Relaxed structures: F-43m TiCoSb(110) on F-43m YPtSb(110)

4 cells of TiCoSb(110) on 3 of YPtSb(110), with [1-10] along [1-1-2]; the film is strained by −2.6% and −2.6% in the plane and +1.9% along its normal. The learned potential PET-MAD placed the film on the substrate, for up to three pairs of terminations. DFT then relaxed up to 6 Å on each side of the interface, with the rest of the substrate held and the rest of the film rigid, and the same atoms of each slab alone.

The interface (44 Co, 30 Pt, 74 Sb, 44 Ti and 30 Y atoms), relaxed in r2SCAN+rVV10:
222
Lattice="4.6425 6.5655 0 -9.285 6.5655 0 0 0 60.48" pbc="T T F"
Sb -6.965 6.561 7.936
Sb -2.322 6.561 7.936
Sb 2.32 6.561 7.936
Y -2.319 3.272 8.037
Y -6.962 9.838 8.037
Y -2.319 9.838 8.037
Pt -4.64 4.957 8.231
Pt 0.002 4.957 8.231
Pt -4.64 11.523 8.231
Pt -2.324 1.679 10.341
Pt -6.966 8.244 10.341
Pt -2.324 8.244 10.341
Y 0 0.022 10.36
Sb -0.001 3.266 10.366
Y -4.642 6.588 10.36
Y 0 6.588 10.36
Sb -4.643 9.832 10.366
Sb -0.001 9.832 10.366
Y -2.321 3.283 12.678
Y 2.321 3.283 12.678
Pt -4.643 4.924 12.678
Pt 0 4.924 12.678
Sb -6.964 6.566 12.678
Sb -2.321 6.566 12.678
Sb 2.321 6.565 12.678
Y -2.321 9.848 12.678
Pt -4.643 11.49 12.678
Y 0 0 14.999
Pt -2.321 1.641 14.999
Sb -4.643 3.283 14.999
Sb 0 3.283 14.999
Y -4.643 6.566 14.999
Y 0 6.566 14.999
Pt -6.964 8.207 14.999
Pt -2.321 8.207 14.999
Sb -4.643 9.848 14.999
Y -2.321 3.283 17.321
Y 2.321 3.283 17.321
Pt -4.643 4.924 17.321
Pt 0 4.924 17.321
Sb -6.964 6.566 17.321
Sb -2.321 6.566 17.321
Sb 2.321 6.565 17.321
Y -2.321 9.848 17.321
Pt -4.643 11.49 17.321
Y 0 0 19.642
Pt -2.321 1.641 19.642
Sb -4.643 3.283 19.642
Sb 0 3.283 19.642
Y -4.643 6.566 19.642
Y 0 6.566 19.642
Pt -6.964 8.207 19.642
Pt -2.321 8.207 19.642
Sb -4.643 9.848 19.642
Y -2.321 3.283 21.963
Y 2.321 3.283 21.963
Pt -4.643 4.924 21.963
Pt 0 4.924 21.963
Sb -6.964 6.566 21.963
Sb -2.321 6.566 21.963
Sb 2.321 6.565 21.963
Y -2.321 9.848 21.963
Pt -4.643 11.49 21.963
Y 0 0 24.285
Pt -2.321 1.641 24.285
Sb -4.643 3.283 24.285
Sb 0 3.283 24.285
Y -4.643 6.566 24.285
Y 0 6.566 24.285
Pt -6.964 8.207 24.285
Pt -2.321 8.207 24.285
Sb -4.643 9.848 24.285
Pt -4.608 11.44 26.54
Y -2.318 3.252 26.594
Y 2.319 3.301 26.583
Pt -4.668 4.904 26.553
Pt -0.01 4.922 26.605
Sb -6.948 6.573 26.599
Sb -2.324 6.564 26.599
Sb 2.323 6.555 26.625
Y -2.305 9.776 26.72
Sb -0.089 3.217 28.823
Sb -4.46 3.389 28.863
Y -4.645 6.597 28.874
Sb -4.705 9.859 28.891
Y -4.546 13.012 28.87
Y -0.059 6.617 28.984
Pt 2.419 8.024 28.981
Pt -7.037 8.304 28.958
Pt -2.324 8.329 29.38
Ti 1.382 3.253 31.232
Co -3.591 4.284 31.222
Co -5.657 10.749 31.256
Sb -1.121 4.882 31.385
Co -8.072 7.52 31.434
Sb -5.64 8.141 31.45
Sb 1.292 8.299 31.41
Ti -1.18 9.8 31.352
Sb -3.236 11.595 31.365
Ti -3.274 6.684 31.53
Ti 3.593 6.663 31.522
Co -1.03 7.386 31.546
Sb 2.42 4.927 33.435
Sb 0.128 1.73 33.518
Ti -2.247 3.345 33.48
Co 0.058 4.173 33.473
Sb -4.566 4.957 33.456
Ti 0.103 6.598 33.491
Co 2.436 7.437 33.494
Ti -4.527 9.913 33.452
Co -2.266 10.734 33.542
Ti -6.882 6.629 33.574
Co -4.521 7.446 33.585
Sb -2.181 8.27 33.589
Ti 1.257 3.352 35.607
Co -3.408 4.168 35.588
Sb -1.053 4.966 35.604
Ti -3.394 6.609 35.616
Ti 3.571 6.617 35.592
Co -1.067 7.447 35.642
Co -8.047 7.46 35.616
Sb 1.276 8.247 35.604
Sb -5.69 8.273 35.625
Ti -1.056 9.92 35.626
Co -5.743 10.752 35.58
Sb -3.39 11.532 35.624
Sb 0.108 1.689 37.716
Ti -2.225 3.339 37.716
Co 0.077 4.174 37.717
Sb -4.534 4.972 37.716
Sb 2.43 4.972 37.716
Ti -6.867 6.622 37.716
Ti 0.097 6.622 37.716
Co -4.565 7.457 37.717
Co 2.398 7.457 37.717
Sb -2.213 8.255 37.716
Ti -4.546 9.904 37.716
Co -2.244 10.74 37.717
Ti 1.257 3.339 39.821
Co -3.405 4.174 39.821
Sb -1.052 4.972 39.82
Ti -3.385 6.622 39.821
Ti 3.579 6.622 39.821
Co -8.047 7.457 39.821
Co -1.084 7.457 39.821
Sb -5.695 8.255 39.82
Sb 1.269 8.255 39.82
Ti -1.064 9.904 39.821
Co -5.726 10.74 39.821
Sb -3.373 11.537 39.82
Sb 0.108 1.689 41.925
Ti -2.225 3.339 41.925
Co 0.077 4.174 41.926
Sb -4.534 4.972 41.925
Sb 2.43 4.972 41.925
Ti -6.867 6.622 41.925
Ti 0.097 6.622 41.925
Co -4.565 7.457 41.926
Co 2.398 7.457 41.926
Sb -2.213 8.255 41.925
Ti -4.546 9.904 41.925
Co -2.244 10.74 41.926
Ti 1.257 3.339 44.03
Co -3.405 4.174 44.031
Sb -1.052 4.972 44.029
Ti -3.385 6.622 44.03
Ti 3.579 6.622 44.03
Co -8.047 7.457 44.031
Co -1.084 7.457 44.031
Sb -5.695 8.255 44.029
Sb 1.269 8.255 44.029
Ti -1.064 9.904 44.03
Co -5.726 10.74 44.031
Sb -3.373 11.537 44.029
Sb 0.108 1.689 46.134
Ti -2.225 3.339 46.134
Co 0.077 4.174 46.135
Sb -4.534 4.972 46.134
Sb 2.43 4.972 46.134
Ti -6.867 6.622 46.134
Ti 0.097 6.622 46.134
Co -4.565 7.457 46.135
Co 2.398 7.457 46.135
Sb -2.213 8.255 46.134
Ti -4.546 9.904 46.134
Co -2.244 10.74 46.135
Ti 1.263 3.337 48.206
Co -3.395 4.166 48.194
Sb -1.045 4.966 48.246
Ti -3.38 6.619 48.206
Ti 3.584 6.619 48.206
Co -8.038 7.449 48.194
Co -1.074 7.449 48.194
Sb -5.687 8.249 48.246
Sb 1.277 8.249 48.246
Ti -1.059 9.902 48.206
Co -5.716 10.732 48.194
Sb -3.366 11.532 48.246
Sb 0.117 1.685 50.272
Co 0.115 4.148 50.316
Sb -4.526 4.968 50.272
Sb 2.438 4.968 50.272
Co -4.527 7.431 50.316
Co 2.436 7.431 50.316
Sb -2.204 8.251 50.272
Co -2.206 10.713 50.316
Ti -2.216 3.333 50.392
Ti -6.858 6.616 50.392
Ti 0.106 6.616 50.392
Ti -4.537 9.899 50.392
Ti 1.331 3.291 52.294
Co -3.333 4.122 52.253
Ti -3.311 6.574 52.294
Ti 3.653 6.574 52.294
Co -7.976 7.405 52.253
Co -1.012 7.405 52.253
Ti -0.99 9.857 52.294
Co -5.654 10.688 52.253
Sb -0.947 4.897 52.604
Sb -5.59 8.179 52.604
Sb 1.374 8.179 52.604
Sb -3.269 11.462 52.604

The strained slab of F-43m TiCoSb(110) alone (44 Co, 44 Sb and 44 Ti atoms), relaxed in r2SCAN+rVV10:
132
Lattice="4.6425 6.5655 0 -9.285 6.5655 0 0 0 34.56" pbc="T T F"
Sb -0.887 4.869 6.517
Sb -5.53 8.151 6.517
Sb 1.434 8.151 6.517
Sb -3.209 11.434 6.517
Ti 1.385 3.261 6.913
Co -3.317 4.125 6.938
Ti -3.257 6.544 6.913
Ti 3.707 6.544 6.913
Co -7.96 7.407 6.938
Co -0.996 7.407 6.938
Ti -0.936 9.827 6.913
Co -5.638 10.69 6.938
Ti -2.239 3.362 8.791
Co 0.12 4.156 8.84
Ti -6.882 6.645 8.792
Ti 0.082 6.645 8.792
Co -4.523 7.439 8.84
Co 2.441 7.439 8.839
Ti -4.56 9.928 8.792
Co -2.201 10.722 8.839
Sb 0.101 1.708 8.92
Sb -4.542 4.99 8.92
Sb 2.422 4.99 8.92
Sb -2.22 8.273 8.92
Sb -1.032 4.971 10.946
Sb -5.674 8.254 10.946
Sb 1.289 8.254 10.946
Sb -3.353 11.536 10.946
Ti 1.274 3.34 10.983
Co -3.392 4.177 10.983
Ti -3.368 6.623 10.983
Ti 3.595 6.623 10.983
Co -8.034 7.46 10.984
Co -1.07 7.46 10.984
Ti -1.047 9.906 10.983
Co -5.713 10.743 10.983
Sb 0.12 1.694 13.072
Ti -2.213 3.344 13.072
Co 0.089 4.179 13.073
Sb -4.523 4.977 13.072
Sb 2.441 4.977 13.072
Ti -6.855 6.627 13.072
Ti 0.108 6.627 13.072
Co -4.554 7.462 13.073
Co 2.41 7.462 13.073
Sb -2.201 8.26 13.072
Ti -4.534 9.909 13.072
Co -2.233 10.745 13.073
Ti 1.269 3.344 15.177
Co -3.393 4.179 15.178
Sb -1.041 4.977 15.177
Ti -3.374 6.627 15.177
Ti 3.59 6.627 15.177
Co -8.036 7.462 15.178
Co -1.072 7.462 15.178
Sb -5.683 8.26 15.177
Sb 1.281 8.26 15.177
Ti -1.052 9.909 15.177
Co -5.715 10.745 15.178
Sb -3.362 11.542 15.177
Sb 0.12 1.694 17.281
Ti -2.213 3.344 17.282
Co 0.089 4.179 17.282
Sb -4.523 4.977 17.281
Sb 2.441 4.977 17.281
Ti -6.855 6.627 17.282
Ti 0.108 6.627 17.282
Co -4.554 7.462 17.282
Co 2.41 7.462 17.282
Sb -2.201 8.26 17.281
Ti -4.534 9.909 17.282
Co -2.233 10.745 17.282
Ti 1.269 3.344 19.386
Co -3.393 4.179 19.387
Sb -1.041 4.977 19.386
Ti -3.374 6.627 19.386
Ti 3.59 6.627 19.386
Co -8.036 7.462 19.387
Co -1.072 7.462 19.387
Sb -5.683 8.26 19.386
Sb 1.281 8.26 19.386
Ti -1.052 9.909 19.386
Co -5.715 10.745 19.387
Sb -3.362 11.542 19.386
Sb 0.12 1.694 21.49
Ti -2.213 3.344 21.491
Co 0.089 4.179 21.492
Sb -4.523 4.977 21.49
Sb 2.441 4.977 21.49
Ti -6.855 6.627 21.491
Ti 0.108 6.627 21.491
Co -4.554 7.462 21.492
Co 2.41 7.462 21.492
Sb -2.201 8.26 21.49
Ti -4.534 9.909 21.491
Co -2.233 10.745 21.492
Ti 1.274 3.342 23.563
Co -3.383 4.171 23.551
Sb -1.033 4.971 23.602
Ti -3.368 6.625 23.563
Ti 3.595 6.625 23.563
Co -8.026 7.454 23.551
Co -1.062 7.454 23.551
Sb -5.676 8.254 23.602
Sb 1.288 8.254 23.602
Ti -1.047 9.907 23.563
Co -5.705 10.737 23.551
Sb -3.354 11.537 23.602
Sb 0.129 1.69 25.629
Sb -4.514 4.973 25.629
Sb 2.45 4.973 25.629
Sb -2.193 8.256 25.629
Ti -2.204 3.338 25.748
Co 0.127 4.153 25.672
Ti -6.846 6.621 25.748
Ti 0.117 6.621 25.748
Co -4.516 7.436 25.672
Co 2.448 7.436 25.672
Ti -4.525 9.904 25.748
Co -2.195 10.718 25.672
Co -3.321 4.128 27.61
Co -7.964 7.41 27.61
Co -1 7.41 27.61
Co -5.643 10.693 27.61
Ti 1.343 3.296 27.65
Ti -3.3 6.579 27.65
Ti 3.664 6.579 27.65
Ti -0.978 9.862 27.65
Sb -0.936 4.902 27.96
Sb -5.578 8.184 27.96
Sb 1.385 8.184 27.96
Sb -3.257 11.467 27.96
